Relaxed surfaces of SrAl12O19 (P63/mmc)

Miller indices refer to the conventional cell with roughly a = 5.6 Å, c = 22.2 Å. A slab's termination, or an adsorbate's site, needn't be the most stable one. Unless it was free, the lattice is the bulk crystal's, which may come from another functional.

A (10-11) slab (72 Al, 114 O and 6 Sr atoms), relaxed in r2SCAN with the first 95 atoms held:
192
Lattice="5.572 0 0 2.786 22.4478 0 0 0 30.8498" pbc="T T F"
Al 2.786 9.668 12.02
Al 1.38 7.164 12.3
Al 4.192 7.164 12.3
Sr 5.572 3.97 12.413
O 5.572 19.557 12.55
O 2.786 3.939 12.554
O 1.373 1.62 12.707
O 4.199 1.62 12.707
O 5.572 12.847 12.696
O 2.786 12.869 12.725
O 2.786 19.581 12.672
Al 5.572 21.326 12.939
O 1.492 10.621 12.995
O 4.08 10.621 12.995
Al 4.192 18.219 13.071
Al 6.952 18.219 13.071
O 2.786 8.233 13.234
Al 2.786 15.021 13.198
Al 5.572 0.603 13.304
O 5.572 8.16 13.335
Al 2.786 2.353 13.704
O 1.373 5.978 13.666
O 4.199 5.978 13.666
Al 5.572 9.929 13.724
O 2.786 17.172 13.672
O 5.572 17.204 13.655
O 4.08 21.647 13.892
O 7.064 21.647 13.892
Al 2.786 11.648 14.118
O 4.304 14.832 14.054
O 6.84 14.832 14.054
Al 2.786 4.895 14.263
Al 2.786 20.373 14.376
Al 5.572 13.404 14.489
Al 5.572 6.65 14.635
O 1.518 3.466 14.699
O 4.054 3.466 14.699
O 4.08 19.099 14.861
O 7.064 19.099 14.861
Al 2.786 8.369 15.028
Al 5.572 15.946 15.049
O 2.786 1.094 15.097
O 5.572 1.127 15.081
O 4.159 12.321 15.086
O 6.985 12.321 15.086
O 2.786 10.139 15.418
Al 2.786 17.695 15.449
O 5.572 10.065 15.519
Al 5.572 3.278 15.554
Al 1.406 0.08 15.681
Al 4.166 0.08 15.681
O 1.294 7.678 15.758
O 4.278 7.678 15.758
Al 5.572 19.42 15.813
O 5.572 5.429 16.028
O 4.159 16.678 16.045
O 6.985 16.678 16.045
O 2.786 5.452 16.056
O 2.786 21.165 16.08
O 5.572 14.36 16.199
O 5.572 21.19 16.203
Sr 2.786 14.329 16.34
Al 1.406 11.134 16.453
Al 4.166 11.134 16.453
Al 5.572 8.631 16.733
Al 1.406 6.127 17.012
Al 4.166 6.127 17.012
Sr 2.786 2.932 17.125
O 5.572 2.901 17.266
O 2.786 18.519 17.262
O 1.413 0.583 17.42
O 4.159 0.583 17.42
O 2.786 11.809 17.409
O 5.572 11.832 17.437
O 5.572 18.544 17.385
O 1.294 9.583 17.707
O 4.278 9.583 17.707
Al 2.786 20.289 17.652
Al 4.166 17.181 17.784
Al 6.978 17.181 17.784
O 5.572 7.196 17.947
Al 5.572 13.983 17.911
O 2.786 7.123 18.048
Al 5.572 22.014 18.017
Al 5.572 1.316 18.416
O 1.413 4.941 18.379
O 4.159 4.941 18.379
Al 2.786 8.892 18.437
O 5.572 16.134 18.384
O 2.786 16.167 18.368
O 4.278 20.61 18.604
O 6.866 20.61 18.604
Al 5.572 10.611 18.83
O 4.054 13.795 18.767
O 7.09 13.795 18.767
O 2.786 20.324 7.573
Sr 2.786 4.988 7.737
O 5.572 4.983 7.78
O 1.288 2.408 7.971
O 4.284 2.408 7.971
O 5.572 20.458 7.997
Al 4.078 19.472 8.375
Al 7.066 19.472 8.375
Al 5.572 1.102 8.557
Al 2.786 1.678 8.664
Al 5.572 3.52 8.833
O 5.572 18.203 8.828
O 2.786 18.262 8.917
O 1.289 7.262 9.019
O 4.283 7.262 9.019
Al 5.572 16.468 8.98
O 1.517 0.27 9.16
O 4.055 0.27 9.16
Al 5.572 5.901 9.325
O 4.047 15.815 9.327
O 7.097 15.815 9.327
Al 5.572 12.617 9.518
Al 5.572 21.421 9.531
O 1.312 4.526 9.882
O 4.26 4.526 9.882
Al 2.786 7.648 9.966
Al 2.786 14.496 9.981
Al 5.572 8.217 10.114
O 5.572 2.047 10.241
O 4.162 13.386 10.246
O 6.982 13.386 10.246
O 4.275 20.159 10.174
O 6.869 20.159 10.174
Al 2.786 17.054 10.294
O 2.786 2.194 10.403
O 5.572 11.279 10.651
Al 5.572 18.84 10.772
Al 2.786 4.423 10.877
O 2.786 11.09 10.915
Al 1.419 1.072 11.004
Al 4.153 1.072 11.004
O 1.522 8.619 11.037
O 4.05 8.619 11.037
Al 2.786 20.485 11.117
O 5.572 6.572 11.22
O 2.786 6.355 11.294
O 4.223 17.733 11.28
O 6.921 17.733 11.28
O 5.572 22.2 11.352
O 2.786 15.46 11.504
O 2.786 22.253 11.48
Al 4.165 12.041 11.692
Al 6.979 12.041 11.692
Sr 5.572 15.222 11.832
Al 5.572 3.815 19.017
O 1.289 2.459 19.276
O 4.283 2.459 19.276
Al 2.786 5.661 19.314
Al 2.786 12.265 19.29
Al 5.572 19.354 19.25
O 4.281 18.025 19.579
O 6.863 18.025 19.579
O 5.572 0.09 19.743
Al 5.572 7.337 19.728
O 4.195 11.217 19.793
O 6.949 11.217 19.793
Al 2.786 14.689 19.866
O 2.786 0.29 20.026
Al 2.786 2.226 20.082
O 5.572 9.048 20.092
Al 5.572 16.584 20.126
O 2.786 8.9 20.226
Al 2.786 17.141 20.218
O 1.481 6.525 20.418
O 4.091 6.525 20.418
Al 4.092 21.416 20.411
Al 7.052 21.416 20.411
O 4.047 15.885 20.741
O 7.097 15.885 20.741
O 5.572 20.373 20.747
O 2.786 4.034 20.912
O 5.572 4.274 20.867
O 2.786 13.247 20.873
Sr 5.572 12.989 21.21
Al 1.389 10.04 21.289
Al 4.183 10.04 21.289
O 2.786 20.66 21.293
Al 2.786 7.553 21.569
Al 1.372 5.119 21.669
Al 4.2 5.119 21.669
O 2.786 10.738 22.121
O 5.572 10.794 22.066
O 1.424 8.399 22.389
O 4.148 8.399 22.389
O 2.786 5.902 22.508
O 5.572 5.869 22.736
Al 5.572 7.611 22.827

A (10-13) slab (72 Al, 114 O and 6 Sr atoms), relaxed in r2SCAN with the first 70 atoms held:
192
Lattice="5.572 0 0 2.786 26.2713 0 0 0 28.2729" pbc="T T F"
Al 5.572 6.856 11.848
Sr 5.572 1.028 11.855
O 2.786 0.949 11.976
Al 5.572 10.243 12.175
O 1.492 5.949 12.282
O 4.08 5.949 12.282
Al 5.572 13.721 12.526
Al 5.572 19.548 12.519
Al 5.572 25.327 12.481
O 5.572 8.368 12.847
Al 1.38 4.051 12.896
Al 4.192 4.051 12.896
O 2.786 8.263 12.915
Al 2.786 11.749 13.152
O 1.373 10.523 13.32
O 4.199 10.523 13.32
O 1.518 13.238 13.258
O 4.054 13.238 13.258
O 2.786 23.689 13.326
O 5.572 23.653 13.33
O 2.786 21.081 13.395
Al 2.786 6.488 13.533
O 2.786 18.188 13.549
O 5.572 21.06 13.518
Al 4.192 22.496 13.511
Al 6.952 22.496 13.511
Al 4.166 16.751 13.555
Al 6.978 16.751 13.555
O 1.373 2.453 13.746
O 4.199 2.453 13.746
O 2.786 15.595 13.737
O 5.572 15.559 13.74
O 5.572 18.166 13.672
O 4.304 26.01 13.808
O 6.84 26.01 13.808
Al 2.786 1.228 13.915
O 5.572 4.609 14.22
O 2.786 4.714 14.152
Al 1.38 8.925 14.17
Al 4.192 8.925 14.17
Al 2.786 19.7 14.547
Al 2.786 25.527 14.54
Al 2.786 13.92 14.586
O 1.492 7.028 14.785
O 4.08 7.028 14.785
Al 5.572 2.733 14.891
O 2.786 12.028 15.091
Al 5.572 6.121 15.218
Sr 5.572 11.948 15.211
O 2.786 9.224 15.34
O 5.572 9.213 15.305
O 4.199 22.342 15.314
O 6.945 22.342 15.314
O 4.278 16.931 15.542
O 6.866 16.931 15.542
Al 5.572 18.294 15.547
Al 5.572 21.179 15.506
Al 5.572 15.41 15.587
O 4.278 19.657 15.551
O 6.866 19.657 15.551
O 2.786 1.105 15.788
O 5.572 1.094 15.754
O 4.199 14.247 15.779
O 6.945 14.247 15.779
Al 2.786 4.197 15.875
Sr 5.572 24.641 15.882
O 2.786 24.561 16.003
Al 2.786 7.584 16.202
O 1.294 3.29 16.308
O 4.278 3.29 16.308
O 2.786 6.287 7.722
O 5.572 6.258 7.708
Sr 2.786 3.949 7.843
O 5.572 3.151 7.904
Al 2.786 9.384 8.162
Al 2.786 12.826 8.178
O 1.33 8.588 8.282
O 4.242 8.588 8.282
Al 5.572 1.64 8.739
Al 1.378 6.677 8.704
Al 4.194 6.677 8.704
O 2.786 11.09 8.675
O 2.786 26.142 8.794
O 5.572 10.91 9.047
Al 2.786 16.568 9.08
O 4.187 13.23 9.157
O 6.957 13.23 9.157
O 4.317 15.845 9.185
O 6.827 15.845 9.185
O 5.572 26.229 9.241
Al 5.572 14.358 9.325
O 5.572 23.756 9.266
Al 5.572 9.098 9.405
Al 4.195 25.029 9.456
Al 6.949 25.029 9.456
O 2.786 18.23 9.592
O 5.572 18.327 9.595
O 2.786 20.627 9.625
O 5.572 20.799 9.55
O 2.786 23.841 9.566
O 1.413 5.029 9.675
O 4.159 5.029 9.675
Al 4.243 19.577 9.695
Al 6.901 19.577 9.695
O 1.282 2.168 9.852
O 4.29 2.168 9.852
Al 5.572 3.892 9.863
O 5.572 7.383 10.141
Al 1.342 11.496 10.112
Al 4.23 11.496 10.112
O 2.786 7.217 10.201
Al 2.786 1.458 10.318
Al 5.572 22.421 10.377
Al 5.572 16.648 10.52
Al 2.786 5.384 10.843
O 1.339 9.713 10.791
O 4.233 9.713 10.791
O 5.572 14.738 11.088
Al 2.786 8.685 11.189
O 2.786 11.962 11.169
Sr 2.786 14.434 11.331
O 4.165 25.047 11.297
O 6.979 25.047 11.297
O 5.572 11.995 11.353
Al 2.786 23.886 11.407
O 4.072 19.552 11.549
O 7.072 19.552 11.549
Al 2.786 21.061 11.455
O 4.113 22.301 11.502
O 7.031 22.301 11.502
O 5.572 3.722 11.738
O 4.143 16.929 11.694
O 7.001 16.929 11.694
Al 2.786 18.141 11.659
O 2.786 3.818 11.769
Al 2.786 10.854 16.413
Al 2.786 16.925 16.542
Al 2.786 22.577 16.492
Al 1.337 1.511 16.932
Al 4.235 1.511 16.932
O 5.572 5.599 16.932
O 2.786 5.702 16.852
Al 5.572 9.027 17.226
O 1.272 10.695 17.242
O 4.3 10.695 17.242
O 1.429 7.899 17.324
O 4.143 7.899 17.324
O 2.786 20.978 17.256
O 5.572 18.452 17.432
O 5.572 21.042 17.367
O 2.786 18.413 17.471
Al 4.161 14.219 17.595
Al 6.983 14.219 17.595
O 5.572 15.608 17.587
Al 4.128 19.785 17.625
Al 7.016 19.785 17.625
Al 5.572 3.875 17.681
O 2.786 15.578 17.684
O 2.786 13.066 17.8
Al 2.786 24.845 17.771
O 4.087 23.406 17.906
O 7.057 23.406 17.906
O 4.164 26.023 17.922
O 6.98 26.023 17.922
O 5.572 13.105 17.951
O 5.572 2.065 18.056
Al 5.572 22.578 18.187
Al 1.388 6.291 18.315
Al 4.184 6.291 18.315
O 2.786 1.915 18.364
Al 5.572 11.124 18.616
Al 2.786 0.195 18.818
O 1.318 4.4 18.811
O 4.254 4.4 18.811
Al 5.572 17.133 18.754
Al 2.786 3.627 18.902
O 5.572 9.426 19.035
O 2.786 6.689 19.314
O 5.572 6.696 19.34
Sr 2.786 9.039 19.287
O 4.092 19.689 19.364
O 7.051 19.689 19.364
Al 2.786 18.504 19.504
Al 2.786 12.794 19.565
Al 2.786 15.744 19.553
O 4.026 17.069 19.638
O 7.117 17.069 19.638
O 4.052 14.383 19.703
O 7.092 14.383 19.703
Al 5.572 13.281 19.827
O 1.266 11.924 19.898
O 4.306 11.924 19.898
